Relaxed surfaces of LaHoTi2S2O5 (I4mm)

Miller indices refer to the conventional cell with roughly a = 3.8 Å, c = 23.2 Å. A slab's termination, or an adsorbate's site, needn't be the most stable one. Unless it was free, the lattice is the bulk crystal's, which may come from another functional.

A (001) slab (1 Ho, 1 La, 5 O, 2 S and 2 Ti atoms), relaxed in r2SCAN with the first 2 atoms held:
11
Lattice="3.8226 0 0 0 3.8226 0 0 0 25.1261" pbc="T T F"
O 0 0 12.377
Ti 0 0 14.153
S 0 0 7.757
Ho 1.911 1.911 8.712
O 1.911 0 10.154
O 0 1.911 10.154
Ti 0 0 10.575
O 1.911 0 14.613
O 0 1.911 14.613
La 1.911 1.911 16.294
S 0 0 17.284

A (110) slab (4 Ho, 4 La, 20 O, 8 S and 8 Ti atoms), relaxed in r2SCAN:
44
Lattice="5.406 0 0 -2.703 11.6184 0 0 0 26.452" pbc="T T F"
O 0.994 2.326 8.076
O -0.958 9.335 8.185
La 2.47 3.94 8.978
S -0.185 4.992 9.01
S 2.555 7.193 8.957
O 2.682 11.45 9.126
Ti 3.077 9.66 9.187
Ti 0.151 1.596 9.404
Ho -0.044 7.712 9.356
O 3.968 2.3 10.326
O 1.264 9.29 10.506
O 1.34 2.266 10.67
O -1.398 9.296 10.735
S 2.645 4.89 11.745
La -0.053 4.022 11.817
O 2.804 0.035 11.877
Ti 2.807 1.805 11.884
Ho 2.658 7.85 11.879
Ti 0.145 9.815 11.877
S -0.05 6.959 11.953
O 4.132 2.307 13.133
O 1.427 9.345 13.155
O 1.429 2.307 13.319
O -1.276 9.345 13.297
S 2.653 6.959 14.499
O 0.101 0.035 14.576
Ti 0.104 1.805 14.568
La 2.65 4.022 14.635
Ho -0.045 7.85 14.573
Ti 2.848 9.815 14.575
S -0.058 4.89 14.707
O 1.305 9.296 15.717
O 4.043 2.266 15.782
O -1.439 9.29 15.946
O 1.265 2.3 16.126
Ti 2.854 1.596 17.048
Ho 2.659 7.712 17.096
Ti 0.374 9.66 17.266
O -0.021 11.45 17.326
S 2.518 4.992 17.442
La -0.233 3.94 17.474
S -0.148 7.193 17.495
O 1.745 9.335 18.267
O 3.697 2.326 18.376

A (101) slab (3 Ho, 3 La, 15 O, 6 S and 6 Ti atoms), relaxed in r2SCAN with the first 11 atoms held:
33
Lattice="3.8226 0 0 -1.9113 11.7746 0 0 0 26.2253" pbc="T T F"
O 0 1.898 11.592
La 1.911 3.554 11.864
S 1.911 6.627 12.37
O 0 8.922 12.747
Ti 1.911 9.33 12.815
O 1.911 11.124 13.11
Ti 0 1.102 13.398
O 1.911 1.588 13.478
S 0 4.213 13.91
Ho 0 7.135 14.39
O 1.911 8.612 14.633
O 0 2.783 7.934
La 1.911 4.105 8.145
S 1.911 7.462 8.475
O 0 0.012 9.106
O 0 9.732 9.113
Ti 1.911 9.852 9.181
Ti 0 1.702 9.553
O 1.911 2.267 9.688
S 0 4.929 10.087
Ho 0 7.721 10.527
O 1.911 9.237 10.889
O 0 1.258 15.43
La 1.911 3.027 15.866
S 1.911 5.918 15.95
O 0 8.25 16.47
Ti 1.911 8.673 16.642
O 1.911 10.468 16.999
Ti 0 0.491 17.069
O 1.911 0.829 17.372
Ho 0 6.417 17.846
S 0 3.674 17.91
O 1.911 7.62 18.227

A (100) slab (6 Ho, 6 La, 30 O, 12 S and 12 Ti atoms), relaxed in r2SCAN with the first 22 atoms held:
66
Lattice="3.8226 0 0 0 23.2368 0 0 0 25.1966" pbc="T T F"
O 0 2.238 11.643
La 1.911 3.916 11.643
S 1.911 7.031 11.643
O 0 9.356 11.643
Ti 1.911 9.77 11.643
O 1.911 11.588 11.643
Ti 1.911 13.364 11.643
O 0 13.857 11.643
S 1.911 16.517 11.643
Ho 1.911 19.478 11.643
O 0 20.975 11.643
Ti 0 1.746 13.554
O 1.911 2.238 13.554
S 0 4.899 13.554
Ho 0 7.86 13.554
O 1.911 9.356 13.554
O 1.911 13.857 13.554
La 0 15.534 13.554
S 0 18.649 13.554
O 1.911 20.975 13.554
Ti 0 21.389 13.554
O 0 23.207 13.554
S 1.911 16.684 7.599
S 1.911 7.103 7.696
O 1.911 11.524 7.714
O 0 13.719 7.689
O 0 2.541 7.912
La 1.911 3.911 7.877
O 0 9.463 7.895
Ti 1.911 13.269 7.934
O 0 20.59 7.937
Ti 1.911 9.64 7.976
Ho 1.911 19.328 8.123
La 0 15.647 9.485
O 0 23.214 9.54
Ti 0 1.762 9.677
O 1.911 2.287 9.707
S 0 4.952 9.692
Ho 0 7.767 9.654
O 1.911 13.829 9.679
Ti 0 21.371 9.659
O 1.911 9.322 9.751
O 1.911 20.943 9.775
S 0 18.538 9.912
S 1.911 6.919 15.284
O 0 9.324 15.421
O 0 20.94 15.446
O 0 2.21 15.518
Ti 1.911 9.752 15.538
Ti 1.911 13.381 15.519
O 0 13.905 15.49
S 1.911 16.571 15.505
Ho 1.911 19.385 15.542
La 1.911 4.028 15.711
O 1.911 11.595 15.657
Ho 0 7.71 17.074
Ti 0 21.258 17.221
Ti 0 1.651 17.263
O 1.911 8.971 17.26
O 1.911 14.16 17.285
La 0 15.529 17.32
O 1.911 21.082 17.302
O 1.911 2.1 17.508
S 0 18.721 17.501
O 0 23.142 17.482
S 0 5.066 17.598
